Relaxed structures: TiN on Ga2AsSb(001)

The contact is strained to fit the semiconductor's face, in one or more orientations, and the learned potential PET-MAD chose the terminations. DFT then relaxed each cell, with the semiconductor's middle held.

A periodic cell with two interfaces (16 As, 32 Ga, 56 N, 20 Sb and 56 Ti atoms), relaxed in r2SCAN:
180
Lattice="8.3514 0 0 0 8.3514 0 -2.089 -2.0982 42.3707" pbc="T T T"
Ga 2.088 2.088 0
Ga 6.264 2.088 0
Ga 2.088 6.264 0
Ga 6.264 6.264 0
Sb 0 2.088 1.579
Sb 4.176 2.088 1.579
Sb 0 6.264 1.579
Sb 4.176 6.264 1.579
Ga 0 0 3.158
Ga 4.176 0 3.158
Ga 0 4.176 3.158
Ga 4.176 4.176 3.158
As 2.088 0 4.531
As 6.264 0 4.531
As 2.088 4.176 4.531
As 6.264 4.176 4.531
Ga 2.088 2.069 5.914
Ga 6.264 2.069 5.914
Ga 2.088 6.282 5.914
Ga 6.264 6.282 5.914
Sb 0 2.026 7.497
Sb 4.176 2.026 7.497
Sb 0 6.323 7.495
Sb 4.176 6.324 7.496
Ga 0 4.175 8.955
Ga 4.176 4.175 8.956
Ga 0 -0.002 9.201
Ga 4.176 -0.002 9.202
As 2.087 4.175 10.283
As 6.264 4.175 10.283
As 2.087 0.001 10.628
As 6.264 0.001 10.628
Ga 2.088 2.242 11.835
Ga 6.263 2.242 11.835
Ga 2.088 6.109 11.833
Ga 6.263 6.109 11.833
Sb -0.001 2.706 13.4
Sb 4.175 2.707 13.4
Sb 0 5.642 13.398
Sb 4.175 5.642 13.398
N -0.002 -0.008 16.269
N 4.174 -0.008 16.269
Ti -0.002 2.092 16.309
N 2.086 2.081 16.314
Ti 4.174 2.092 16.308
N 6.262 2.081 16.314
Ti -0.002 6.243 16.309
Ti 4.174 6.244 16.309
N 2.086 6.254 16.314
N 6.262 6.254 16.314
Ti 2.086 -0.008 16.396
Ti 6.263 -0.008 16.396
N -0.002 4.168 16.373
Ti 2.087 4.167 16.416
N 4.174 4.168 16.373
Ti 6.261 4.168 16.416
Ti -0.002 -0.008 18.428
Ti 4.174 -0.008 18.429
Ti 2.086 2.076 18.439
Ti 6.262 2.076 18.439
Ti 4.174 4.168 18.45
Ti 2.086 6.259 18.439
Ti 6.262 6.259 18.439
N 2.086 -0.008 18.454
N 6.262 -0.008 18.454
N -0.002 2.079 18.46
N 4.174 2.08 18.46
Ti -0.002 4.168 18.451
N 2.086 4.168 18.472
N 6.262 4.168 18.472
N -0.002 6.256 18.46
N 4.174 6.255 18.46
N -0.002 -0.008 20.599
Ti 2.088 -0.008 20.632
N 4.174 -0.008 20.595
Ti 6.261 -0.008 20.632
Ti -0.002 2.075 20.631
N 2.086 2.079 20.605
Ti 4.174 2.073 20.631
N 6.262 2.079 20.605
N -0.002 4.167 20.61
Ti 2.085 4.167 20.639
N 4.174 4.167 20.614
Ti 6.263 4.167 20.639
Ti -0.002 6.259 20.631
N 2.086 6.256 20.605
Ti 4.174 6.262 20.631
N 6.262 6.256 20.605
N 2.085 -0.008 22.746
N 6.263 -0.008 22.746
Ti -0.002 -0.008 22.758
Ti 4.174 -0.008 22.755
N -0.002 2.077 22.765
Ti 2.086 2.081 22.757
N 4.174 2.08 22.765
Ti 6.262 2.081 22.757
Ti -0.001 4.167 22.757
N 2.087 4.167 22.752
Ti 4.174 4.167 22.759
N 6.261 4.167 22.752
N -0.002 6.258 22.765
Ti 2.086 6.253 22.757
N 4.174 6.255 22.765
Ti 6.262 6.253 22.757
N -0.002 -0.009 24.913
Ti 2.083 -0.009 24.885
N 4.174 -0.009 24.904
Ti 6.265 -0.009 24.885
Ti -0.002 2.082 24.878
N 2.086 2.079 24.91
Ti 4.174 2.08 24.879
N 6.262 2.079 24.91
N -0.002 4.167 24.907
Ti 2.089 4.167 24.881
N 4.174 4.167 24.917
Ti 6.259 4.167 24.881
Ti -0.002 6.252 24.878
N 2.086 6.255 24.91
Ti 4.174 6.255 24.879
N 6.262 6.255 24.91
Ti -0.002 -0.009 27.083
N 2.086 -0.009 27.055
Ti 4.174 -0.009 27.072
N 6.262 -0.009 27.055
N -0.002 2.078 27.053
Ti 2.086 2.078 27.077
N 4.174 2.081 27.053
Ti 6.262 2.078 27.077
Ti -0.002 4.167 27.072
N 2.086 4.167 27.056
Ti 4.174 4.167 27.083
N 6.262 4.167 27.056
N -0.002 6.256 27.053
Ti 2.086 6.256 27.077
N 4.174 6.254 27.053
Ti 6.262 6.257 27.077
N 4.174 -0.009 29.144
Ti -0.002 2.073 29.111
Ti 4.174 2.087 29.111
N -0.002 4.167 29.144
Ti 4.174 6.247 29.111
Ti -0.002 6.262 29.111
N -0.002 -0.009 29.248
Ti 2.095 -0.009 29.207
Ti 6.253 -0.009 29.207
N 2.086 2.079 29.202
N 6.262 2.079 29.202
Ti 2.077 4.167 29.208
N 4.174 4.167 29.248
Ti 6.271 4.167 29.208
N 2.086 6.255 29.202
N 6.262 6.255 29.202
Sb 2.702 -0.011 32.118
Sb 5.646 -0.011 32.117
Sb -1.474 4.165 32.119
Sb 1.47 4.165 32.118
Ga 2.086 2.077 33.68
Ga 6.261 2.077 33.68
Ga 2.086 6.253 33.68
Ga 6.262 6.253 33.68
As -0.002 2.001 35.079
As 4.174 2.155 35.08
As 4.174 6.176 35.078
As -0.002 6.331 35.079
Ga 4.174 -0.01 36.415
Ga -0.001 4.166 36.415
Ga -0.001 -0.01 36.502
Ga 4.174 4.166 36.502
Sb 2.087 -0.01 38.044
Sb 6.262 -0.01 38.044
Sb 2.087 4.165 38.044
Sb 6.262 4.165 38.044
Ga 2.087 2.078 39.623
Ga 6.262 2.078 39.623
Ga 2.087 6.253 39.623
Ga 6.262 6.253 39.623
As -0.001 2.078 40.997
As 4.175 2.078 40.997
As -0.001 6.253 40.997
As 4.175 6.253 40.997

A periodic cell with two interfaces (20 As, 40 Ga, 70 N, 25 Sb and 70 Ti atoms), relaxed in r2SCAN:
225
Lattice="4.1757 8.3514 0 -8.3514 4.1757 0 -1.2468 1.6787 42.1775" pbc="T T T"
Ga -2.088 2.088 0
Ga -6.264 6.264 0
Ga -2.088 6.264 0
Ga 2.088 6.264 0
Ga -2.088 10.439 0
Sb 0 2.088 1.579
Sb -4.176 6.264 1.579
Sb 0 6.264 1.579
Sb -4.176 10.439 1.579
Sb 0 10.439 1.579
Ga -4.176 4.176 3.158
Ga 0 4.176 3.158
Ga -4.176 8.351 3.158
Ga 0 8.351 3.158
Ga -4.176 12.527 3.158
As -6.264 4.176 4.531
As -2.088 4.176 4.531
As -6.264 8.351 4.531
As -2.088 8.351 4.531
As 2.088 8.351 4.531
Ga -2.087 2.088 5.916
Ga -6.249 6.261 5.913
Ga -2.081 6.257 5.918
Ga 2.082 6.27 5.918
Ga -2.102 10.442 5.913
Sb 0.016 2.095 7.487
Sb -4.163 6.299 7.511
Sb 0.001 6.263 7.512
Sb -4.188 10.403 7.511
Sb -0.015 10.431 7.487
Ga -4.118 4.182 9.042
Ga -4.231 12.519 9.043
Ga 0.113 4.166 9.095
Ga -0.11 8.36 9.095
Ga -4.174 8.351 9.168
As -6.262 4.175 10.353
As -1.987 4.189 10.382
As 1.99 8.337 10.382
As -6.21 8.341 10.606
As -2.139 8.362 10.606
Ga -2.086 2.088 11.692
Ga -6.246 6.138 11.883
Ga -2.009 6.179 11.919
Ga 2.012 6.347 11.92
Ga -2.102 10.565 11.883
Sb -0.09 1.596 13.338
Sb -4.082 2.582 13.339
Sb -4.103 5.445 13.41
Sb -4.245 11.26 13.411
Sb 0.001 6.265 13.597
Ti -0.606 1.889 16.239
Ti -3.567 2.294 16.241
N -1.879 3.562 16.215
Ti -0.212 4.819 16.231
Ti 0.216 7.716 16.233
N 1.883 8.972 16.213
N -4.822 3.967 16.327
N -7.703 4.392 16.327
Ti -3.165 5.243 16.281
N 1.498 6.055 16.319
N -1.495 6.479 16.319
N -4.392 6.926 16.338
N -7.289 7.33 16.268
N -1.059 9.381 16.269
N -3.955 9.785 16.34
Ti -5.183 11.471 16.279
Ti -6.041 5.645 16.374
Ti -2.712 8.149 16.422
Ti -5.636 8.561 16.423
Ti -2.307 11.064 16.372
N -0.631 1.887 18.38
N -3.542 2.296 18.379
Ti -1.886 3.55 18.388
Ti -4.781 3.96 18.423
Ti -7.743 4.399 18.421
N -0.207 4.805 18.378
N -3.127 5.219 18.393
N -6.059 5.643 18.403
Ti 1.452 6.089 18.415
Ti -1.446 6.446 18.416
Ti -7.345 7.323 18.419
N 0.211 7.729 18.378
N -2.707 8.149 18.423
N -5.641 8.562 18.424
Ti 1.888 8.983 18.385
Ti -1.002 9.389 18.419
Ti -3.979 9.838 18.45
N -2.29 11.068 18.404
N -5.221 11.492 18.396
Ti -4.372 6.873 18.451
Ti -0.629 1.883 20.535
Ti -3.543 2.297 20.532
N -1.877 3.553 20.547
Ti -0.205 4.805 20.547
Ti -3.129 5.223 20.54
Ti -6.06 5.643 20.529
Ti 0.207 7.73 20.546
Ti -2.71 8.148 20.541
Ti -5.638 8.564 20.539
N 1.88 8.982 20.548
Ti -2.291 11.066 20.537
Ti -5.221 11.489 20.548
N -4.799 3.971 20.563
N -7.725 4.388 20.562
N 1.461 6.06 20.561
N -1.459 6.475 20.559
N -4.384 6.892 20.576
N -7.31 7.311 20.559
N -1.039 9.399 20.558
N -3.966 9.818 20.575
N -0.626 1.884 22.683
Ti -1.879 3.552 22.681
Ti -4.803 3.972 22.685
N -0.207 4.805 22.683
N -3.129 5.222 22.686
N -6.053 5.642 22.685
Ti 1.464 6.057 22.69
Ti -1.46 6.475 22.685
Ti -4.385 6.892 22.687
Ti -7.305 7.309 22.683
N 0.212 7.727 22.685
N -2.712 8.147 22.686
N -5.635 8.565 22.687
Ti 1.883 8.981 22.685
Ti -1.042 9.4 22.681
Ti -3.964 9.819 22.689
N 0.628 10.65 22.683
N -2.296 11.069 22.683
N -5.218 11.488 22.688
Ti -3.545 12.741 22.685
Ti -0.626 1.879 24.836
N -1.876 3.553 24.795
N -4.802 3.971 24.795
Ti -0.205 4.809 24.82
Ti -3.129 5.226 24.827
Ti -6.052 5.644 24.839
N 1.463 6.06 24.823
N -1.459 6.479 24.811
N -4.384 6.897 24.81
N -7.305 7.313 24.806
Ti 0.213 7.732 24.823
Ti -2.712 8.145 24.835
Ti -5.637 8.569 24.838
N 1.881 8.979 24.81
N -1.044 9.398 24.808
N -3.965 9.816 24.822
Ti 0.628 10.65 24.83
Ti -2.297 11.069 24.827
Ti -5.221 11.483 24.825
N -3.548 12.738 24.807
Ti -1.854 3.56 26.919
Ti -4.821 3.958 26.918
N -3.132 5.228 26.947
Ti -4.374 6.936 26.947
Ti -7.296 7.329 26.947
N 0.63 10.646 26.945
Ti -3.562 12.723 26.947
N -0.627 1.877 26.963
N -0.203 4.808 26.973
N -6.051 5.646 26.965
Ti 1.466 6.051 26.982
Ti -1.43 6.49 26.952
N 0.212 7.728 26.99
N -2.713 8.147 26.994
N -5.632 8.571 26.989
Ti 1.87 8.944 26.952
Ti -1.071 9.385 26.952
Ti -3.967 9.823 26.979
N -2.301 11.067 26.975
N -5.223 11.481 26.987
Ti -3.132 5.224 28.947
Ti 0.628 10.651 28.946
Ti -0.629 1.894 28.995
N -1.91 3.544 29.03
N -4.769 3.98 29.027
Ti -6.047 5.629 28.994
N -1.463 6.44 29.05
N -7.303 7.29 29.042
N -3.551 12.76 29.041
Ti -0.227 4.771 29.09
N -4.364 6.876 29.1
Ti 0.199 7.724 29.136
Ti -2.7 8.152 29.131
Ti -5.632 8.545 29.126
N 1.863 8.997 29.1
N -1.039 9.435 29.05
Ti -2.279 11.104 29.088
Ti -5.224 11.506 29.13
N 1.454 6.057 29.154
N -3.957 9.82 29.153
Sb -1.246 7.941 31.765
Sb -0.43 3.838 31.952
Sb -5.918 8.032 32.023
Sb -4.931 12.027 32.024
Sb -2.066 12.047 31.95
Ga -1.171 5.93 33.44
Ga -1.324 9.954 33.437
Ga -1.131 1.697 33.475
Ga -5.54 5.837 33.475
Ga -5.423 10.029 33.664
As -3.344 5.796 34.764
As 0.848 10.089 34.763
As -7.511 5.855 34.991
As 0.823 5.958 34.967
As -3.317 9.926 34.966
Ga -3.335 3.767 36.225
Ga -3.339 7.833 36.263
Ga -7.513 8.001 36.289
Ga 0.845 8.052 36.263
Ga -3.332 12.06 36.289
Sb -5.423 3.767 37.851
Sb -1.247 3.767 37.851
Sb -5.423 7.942 37.851
Sb -1.247 7.942 37.851
Sb -5.423 12.118 37.851
Ga -1.247 1.679 39.43
Ga -5.423 5.854 39.43
Ga -1.247 5.854 39.43
Ga -5.423 10.03 39.43
Ga -1.247 10.03 39.43
As -7.51 5.854 40.803
As -3.335 5.854 40.803
As 0.841 5.854 40.803
As -3.335 10.03 40.803
As 0.841 10.03 40.803
